Relaxed structures from a DFT study of atomic O adsorbed on Ir(111), with a quarter layer of O in fcc hollows (2×2)

They can include metastable forms and reference structures, such as a clean host or a free molecule. Learned potentials proposed many of the starting structures, and made any amorphous part.

A slab (Ir64O5), relaxed in r2SCAN+rVV10 with the first 32 atoms held:
69
Lattice="10.8437 0 0 -5.4218 9.3909 0 0 0 25" pbc="T T F"
Ir 0 1.565 5
Ir 2.711 1.565 5
Ir 5.422 1.565 5
Ir 8.133 1.565 5
Ir -1.355 3.913 5
Ir 1.355 3.913 5
Ir 4.066 3.913 5
Ir 6.777 3.913 5
Ir -2.711 6.261 5
Ir 0 6.261 5
Ir 2.711 6.261 5
Ir 5.422 6.261 5
Ir -4.066 8.608 5
Ir -1.355 8.608 5
Ir 1.355 8.608 5
Ir 4.066 8.608 5
Ir 1.355 0.783 7.213
Ir 4.066 0.783 7.213
Ir 6.777 0.783 7.213
Ir 9.488 0.783 7.213
Ir 0 3.13 7.213
Ir 2.711 3.13 7.213
Ir 5.422 3.13 7.213
Ir 8.133 3.13 7.213
Ir -1.355 5.478 7.213
Ir 1.355 5.478 7.213
Ir 4.066 5.478 7.213
Ir 6.777 5.478 7.213
Ir -2.711 7.826 7.213
Ir 0 7.826 7.213
Ir 2.711 7.826 7.213
Ir 5.422 7.826 7.213
Ir 0.006 0 9.377
Ir 1.359 2.346 9.399
Ir 6.781 2.347 9.398
Ir -1.353 2.364 9.409
Ir 4.07 2.351 9.379
Ir -2.705 4.687 9.37
Ir 0.001 4.687 9.372
Ir 2.718 4.689 9.376
Ir 5.422 4.689 9.379
Ir -4.045 7.036 9.407
Ir -1.353 7.042 9.414
Ir 1.343 7.037 9.41
Ir 4.071 7.042 9.392
Ir -2.711 9.39 9.379
Ir 0.009 9.387 9.375
Ir 2.714 9.388 9.377
Ir 0.061 1.614 11.626
Ir 2.666 1.593 11.635
Ir 5.476 1.591 11.635
Ir 8.075 1.617 11.627
Ir 1.388 3.835 11.631
Ir 6.746 3.835 11.632
Ir -1.352 3.92 11.623
Ir 4.068 3.915 11.555
Ir 2.789 6.306 11.622
Ir 5.349 6.306 11.623
Ir 4.068 8.549 11.628
Ir -4.066 8.615 11.561
Ir -1.355 8.628 11.617
Ir 1.358 8.611 11.562
Ir -2.684 6.337 11.684
Ir -0.026 6.329 11.682
O 9.49 0.782 12.824
O 1.428 5.458 12.831
O 6.71 5.457 12.832
O 4.073 0.816 12.879
O -1.355 5.434 12.948

A slab (Ir64O5), relaxed in rev-vdW-DF2 with the first 32 atoms held:
69
Lattice="10.9141 0 0 -5.4571 9.4519 0 0 0 25.1625" pbc="T T F"
Ir 0 1.575 5.032
Ir 2.729 1.575 5.032
Ir 5.457 1.575 5.032
Ir 8.186 1.575 5.032
Ir -1.364 3.938 5.032
Ir 1.364 3.938 5.032
Ir 4.092 3.938 5.032
Ir 6.821 3.938 5.032
Ir -2.729 6.302 5.032
Ir 0 6.302 5.032
Ir 2.729 6.302 5.032
Ir 5.457 6.302 5.032
Ir -4.092 8.664 5.032
Ir -1.364 8.664 5.032
Ir 1.364 8.664 5.032
Ir 4.092 8.664 5.032
Ir 1.364 0.788 7.26
Ir 4.092 0.788 7.26
Ir 6.821 0.788 7.26
Ir 9.55 0.788 7.26
Ir 0 3.15 7.26
Ir 2.729 3.15 7.26
Ir 5.457 3.15 7.26
Ir 8.186 3.15 7.26
Ir -1.364 5.514 7.26
Ir 1.364 5.514 7.26
Ir 4.092 5.514 7.26
Ir 6.821 5.514 7.26
Ir -2.729 7.877 7.26
Ir 0 7.877 7.26
Ir 2.729 7.877 7.26
Ir 5.457 7.877 7.26
Ir 0.005 0 9.438
Ir 2.728 -0.001 9.441
Ir 4.095 2.365 9.442
Ir -2.724 4.719 9.432
Ir 0 4.718 9.435
Ir 2.734 4.72 9.437
Ir 5.456 4.72 9.44
Ir 0.008 9.449 9.437
Ir 2.731 9.45 9.438
Ir -1.363 2.38 9.471
Ir 1.368 2.362 9.465
Ir 6.824 2.362 9.464
Ir -4.073 7.081 9.468
Ir -1.362 7.087 9.48
Ir 1.351 7.082 9.47
Ir 4.097 7.089 9.458
Ir 4.093 3.941 11.628
Ir -4.093 8.671 11.635
Ir 1.367 8.668 11.636
Ir 0.053 1.621 11.699
Ir 2.684 1.603 11.709
Ir 5.509 1.601 11.708
Ir 8.134 1.622 11.7
Ir -1.363 3.943 11.694
Ir 1.396 3.865 11.704
Ir 6.789 3.865 11.705
Ir 2.801 6.345 11.694
Ir 5.388 6.344 11.697
Ir 4.093 8.611 11.701
Ir -1.365 8.682 11.689
Ir -2.708 6.377 11.758
Ir -0.019 6.369 11.757
O 9.551 0.785 12.921
O 1.44 5.491 12.926
O 6.75 5.489 12.925
O 4.099 0.819 12.965
O -1.365 5.465 13.028

A slab (Ir64O5), relaxed in vdW-DF2 with the first 32 atoms held:
69
Lattice="11.2731 0 0 -5.6365 9.7628 0 0 0 25.99" pbc="T T F"
Ir 0 1.627 5.198
Ir 2.818 1.627 5.198
Ir 5.637 1.627 5.198
Ir 8.455 1.627 5.198
Ir -1.409 4.068 5.198
Ir 1.409 4.068 5.198
Ir 4.227 4.068 5.198
Ir 7.045 4.068 5.198
Ir -2.818 6.509 5.198
Ir 0 6.509 5.198
Ir 2.818 6.509 5.198
Ir 5.637 6.509 5.198
Ir -4.227 8.949 5.198
Ir -1.409 8.949 5.198
Ir 1.409 8.949 5.198
Ir 4.227 8.949 5.198
Ir 1.409 0.814 7.499
Ir 4.227 0.814 7.499
Ir 7.045 0.814 7.499
Ir 9.864 0.814 7.499
Ir 0 3.254 7.499
Ir 2.818 3.254 7.499
Ir 5.637 3.254 7.499
Ir 8.455 3.254 7.499
Ir -1.409 5.695 7.499
Ir 1.409 5.695 7.499
Ir 4.227 5.695 7.499
Ir 7.045 5.695 7.499
Ir -2.818 8.136 7.499
Ir 0 8.136 7.499
Ir 2.818 8.136 7.499
Ir 5.637 8.136 7.499
Ir 0.006 0.002 9.738
Ir 2.818 0.001 9.737
Ir 8.46 0.001 9.738
Ir 4.229 2.444 9.739
Ir -2.808 4.871 9.731
Ir -0.001 4.872 9.734
Ir 2.823 4.875 9.736
Ir 5.639 4.877 9.74
Ir 0.01 9.76 9.733
Ir 1.411 2.441 9.77
Ir 7.047 2.441 9.771
Ir -1.408 2.46 9.779
Ir -4.2 7.311 9.777
Ir -1.409 7.324 9.784
Ir 1.388 7.313 9.778
Ir 4.229 7.324 9.762
Ir 4.23 4.069 11.994
Ir 1.416 8.95 12.009
Ir -4.227 8.953 12.007
Ir 0.107 1.698 12.104
Ir 2.743 1.671 12.121
Ir 5.718 1.664 12.116
Ir 8.349 1.7 12.102
Ir 1.448 3.957 12.105
Ir 7.005 3.953 12.107
Ir -1.407 4.053 12.086
Ir 2.931 6.574 12.098
Ir 5.524 6.577 12.101
Ir 4.229 8.851 12.102
Ir -1.408 8.958 12.087
Ir -2.765 6.634 12.16
Ir -0.052 6.63 12.162
O 9.866 0.821 13.226
O 1.483 5.678 13.244
O 6.977 5.676 13.239
O 4.232 0.858 13.325
O -1.408 5.617 13.424

A slab (Ir64O5), relaxed in RPBE with the first 32 atoms held:
69
Lattice="10.9911 0 0 -5.4956 9.5186 0 0 0 25.34" pbc="T T F"
Ir 0 1.586 5.068
Ir 2.748 1.586 5.068
Ir 5.496 1.586 5.068
Ir 8.244 1.586 5.068
Ir -1.373 3.966 5.068
Ir 1.373 3.966 5.068
Ir 4.121 3.966 5.068
Ir 6.869 3.966 5.068
Ir -2.748 6.346 5.068
Ir 0 6.346 5.068
Ir 2.748 6.346 5.068
Ir 5.496 6.346 5.068
Ir -4.121 8.725 5.068
Ir -1.373 8.725 5.068
Ir 1.373 8.725 5.068
Ir 4.121 8.725 5.068
Ir 1.373 0.794 7.311
Ir 4.121 0.794 7.311
Ir 6.869 0.794 7.311
Ir 9.617 0.794 7.311
Ir 0 3.173 7.311
Ir 2.748 3.173 7.311
Ir 5.496 3.173 7.311
Ir 8.244 3.173 7.311
Ir -1.373 5.553 7.311
Ir 1.373 5.553 7.311
Ir 4.121 5.553 7.311
Ir 6.869 5.553 7.311
Ir -2.748 7.932 7.311
Ir 0 7.932 7.311
Ir 2.748 7.932 7.311
Ir 5.496 7.932 7.311
Ir 0.005 0 9.501
Ir -1.372 2.398 9.536
Ir 1.378 2.378 9.531
Ir 4.125 2.382 9.504
Ir 6.873 2.379 9.53
Ir -2.743 4.752 9.494
Ir 0 4.751 9.497
Ir 2.754 4.753 9.499
Ir 5.495 4.753 9.502
Ir -4.101 7.131 9.533
Ir -1.371 7.137 9.548
Ir 1.36 7.132 9.535
Ir 4.126 7.139 9.523
Ir -2.748 9.518 9.504
Ir 0.008 9.515 9.5
Ir 2.75 9.517 9.501
Ir 4.122 3.969 11.704
Ir -4.121 8.732 11.712
Ir 1.376 8.728 11.713
Ir 0.054 1.634 11.781
Ir 2.703 1.614 11.791
Ir 5.548 1.612 11.79
Ir 8.191 1.635 11.782
Ir 1.41 3.892 11.787
Ir 6.833 3.891 11.787
Ir -1.372 3.974 11.775
Ir -2.726 6.421 11.845
Ir -0.02 6.413 11.844
Ir 2.822 6.391 11.776
Ir 5.424 6.39 11.778
Ir -1.374 8.747 11.77
Ir 4.122 8.672 11.783
O 9.619 0.791 13.015
O 1.457 5.529 13.019
O 6.791 5.528 13.019
O 4.128 0.826 13.06
O -1.374 5.503 13.123
